Relaxed structures: I4/mmm Pt2Si(112) on P42/mnm CrO2(110)

3 cells of Pt2Si(112) on 4 of CrO2(110), with [1-10] along [001]; the film is strained by +4.7% and +1.9% in the plane and −3.5% along its normal. The learned potential PET-MAD placed the film on the substrate, for up to three pairs of terminations. DFT then relaxed up to 6 Å on each side of the interface, with the rest of the substrate held and the rest of the film rigid, and the same atoms of each slab alone.

The interface (32 Cr, 64 O, 36 Pt and 18 Si atoms), relaxed in r2SCAN+rVV10:
150
Lattice="5.8283 0 0 0 12.4628 0 0 0 38.4" pbc="T T F"
O 0 0 7.657
O 2.914 0 7.657
O 0 6.231 7.657
O 2.914 6.231 7.657
Cr 1.457 0 8.887
Cr 4.371 0 8.887
O 1.457 1.886 8.887
O 4.371 1.886 8.887
Cr 0 3.116 8.887
Cr 2.914 3.116 8.887
O 1.457 4.346 8.887
O 4.371 4.346 8.887
Cr 1.457 6.231 8.887
Cr 4.371 6.231 8.887
O 1.457 8.117 8.887
O 4.371 8.117 8.887
Cr 0 9.347 8.887
Cr 2.914 9.347 8.887
O 1.457 10.577 8.887
O 4.371 10.577 8.887
O 0 0 10.117
O 2.914 0 10.117
O 0 6.231 10.117
O 2.914 6.231 10.117
O 0 3.116 10.773
O 2.914 3.116 10.773
O 0 9.347 10.773
O 2.914 9.347 10.773
Cr 0 0 12.003
Cr 2.914 0 12.003
O 1.457 1.23 12.003
O 4.371 1.23 12.003
Cr 1.457 3.116 12.003
Cr 4.371 3.116 12.003
O 1.457 5.002 12.003
O 4.371 5.002 12.003
Cr 0 6.231 12.003
Cr 2.914 6.231 12.003
O 1.457 7.461 12.003
O 4.371 7.461 12.003
Cr 1.457 9.347 12.003
Cr 4.371 9.347 12.003
O 1.457 11.233 12.003
O 4.371 11.233 12.003
O 0 3.116 13.232
O 2.914 3.116 13.232
O 0 9.347 13.232
O 2.914 9.347 13.232
O 0 0 13.888
O 2.914 0 13.888
O 0 6.231 13.888
O 2.914 6.231 13.888
Cr 1.451 0 15.085
Cr 4.378 0 15.088
O 1.458 1.885 15.119
O 4.371 1.887 15.128
Cr 0.002 3.115 15.101
Cr 2.912 3.115 15.134
O 1.456 4.344 15.121
O 4.372 4.343 15.13
Cr 1.459 6.231 15.084
Cr 4.369 6.231 15.086
O 1.456 8.118 15.122
O 4.372 8.119 15.13
Cr 0.002 9.348 15.101
Cr 2.912 9.348 15.134
O 1.458 10.577 15.119
O 4.371 10.576 15.128
O 2.913 0 16.337
O 0.005 6.231 16.333
O 2.906 6.231 16.333
O 0.003 0 16.354
O 0.013 3.1 17.023
O 0.013 9.363 17.023
O 2.901 3.119 17.056
O 2.901 9.343 17.056
Cr 2.889 0 18.09
Cr 2.905 6.231 18.129
Cr 5.817 6.231 18.116
Cr 5.825 0 18.159
Cr 4.401 3.116 18.207
Cr 4.401 9.346 18.207
O 4.331 1.21 18.345
Cr 1.424 3.132 18.256
O 1.434 5.025 18.341
O 4.376 5.018 18.283
O 1.434 7.438 18.34
O 4.376 7.445 18.283
Cr 1.424 9.33 18.256
O 4.331 11.252 18.345
O 1.48 1.213 18.363
O 1.48 11.25 18.364
O 5.788 3.074 19.507
O 5.788 9.388 19.507
O 2.988 3.306 19.714
O 2.989 9.154 19.714
Si 3.375 4.329 20.984
Pt 1.95 6.232 21.043
Si 3.376 8.135 20.984
Pt 5.458 1.782 21.073
Pt 4.801 6.231 21.107
Pt 5.458 10.678 21.074
Si 3.901 -0.001 21.202
Pt 2.507 1.855 21.299
Pt 2.506 10.606 21.299
Pt 5.004 4.074 22.9
Pt 5.004 8.387 22.901
Si 0.797 2.071 23.037
Pt 2.056 4.147 23.003
Si 0.544 6.23 22.954
Pt 2.057 8.314 23.003
Si 0.797 10.39 23.038
Pt 2.251 -0.001 23.181
Pt 5.245 -0.001 23.156
Si 3.634 4.184 24.905
Pt 2.134 6.231 24.925
Si 3.634 8.279 24.906
Si 3.696 0 25.015
Pt 2.236 2.099 25.001
Pt 5.101 2.107 24.967
Pt 5.029 6.231 24.951
Pt 2.236 10.363 25.001
Pt 5.101 10.355 24.967
Pt 2.172 -0.001 26.904
Pt 5.122 0 26.903
Si 0.733 2.073 26.906
Pt 2.172 4.154 26.904
Pt 5.122 4.154 26.903
Si 0.733 6.227 26.906
Pt 2.172 8.308 26.904
Pt 5.122 8.308 26.903
Si 0.733 10.381 26.906
Pt 2.225 2.084 28.812
Pt 5.067 2.083 28.811
Pt 2.225 6.238 28.812
Pt 5.067 6.237 28.811
Pt 2.225 10.392 28.812
Pt 5.067 10.391 28.811
Si 3.649 0.004 28.902
Si 3.649 4.158 28.902
Si 3.649 8.313 28.902
Pt 2.096 0.009 30.674
Pt 5.205 0.006 30.673
Pt 2.096 4.163 30.674
Pt 5.205 4.161 30.673
Pt 2.096 8.317 30.674
Pt 5.205 8.315 30.673
Si 0.734 2.086 30.799
Si 0.734 6.24 30.799
Si 0.734 10.394 30.799

The strained slab of I4/mmm Pt2Si(112) alone (36 Pt and 18 Si atoms), relaxed in r2SCAN+rVV10:
54
Lattice="5.8283 0 0 0 12.4628 0 0 0 23.04" pbc="T T F"
Si 3.598 4.149 6.639
Si 3.598 8.303 6.639
Si 3.598 12.457 6.639
Pt 2.262 2.072 6.785
Pt 4.935 2.072 6.785
Pt 2.262 6.226 6.785
Pt 4.935 6.226 6.785
Pt 2.263 10.38 6.785
Pt 4.935 10.381 6.785
Si 0.684 2.072 8.553
Pt 2.104 4.149 8.64
Pt 5.092 4.15 8.64
Si 0.684 6.227 8.554
Pt 2.104 8.304 8.64
Pt 5.092 8.304 8.64
Si 0.684 10.381 8.553
Pt 2.104 12.458 8.64
Pt 5.092 12.458 8.64
Pt 2.153 2.073 10.545
Pt 5.042 2.073 10.545
Si 3.597 4.15 10.534
Pt 2.153 6.227 10.546
Pt 5.042 6.227 10.545
Si 3.598 8.305 10.534
Pt 2.153 10.381 10.546
Pt 5.042 10.382 10.545
Si 3.597 12.459 10.534
Si 0.684 2.069 12.488
Pt 2.123 4.15 12.485
Pt 5.072 4.151 12.485
Si 0.684 6.223 12.488
Pt 2.123 8.304 12.485
Pt 5.072 8.305 12.485
Si 0.684 10.378 12.488
Pt 2.123 12.459 12.485
Pt 5.072 12.459 12.485
Pt 2.175 2.08 14.394
Pt 5.018 2.079 14.393
Pt 2.175 6.234 14.394
Pt 5.018 6.233 14.393
Pt 2.175 10.389 14.394
Pt 5.018 10.388 14.393
Si 3.599 0.001 14.483
Si 3.599 4.155 14.483
Si 3.599 8.309 14.483
Pt 2.047 0.005 16.256
Pt 5.155 0.003 16.255
Pt 2.047 4.159 16.256
Pt 5.155 4.157 16.255
Pt 2.047 8.313 16.256
Pt 5.155 8.311 16.255
Si 0.684 2.082 16.381
Si 0.684 6.236 16.381
Si 0.684 10.391 16.381
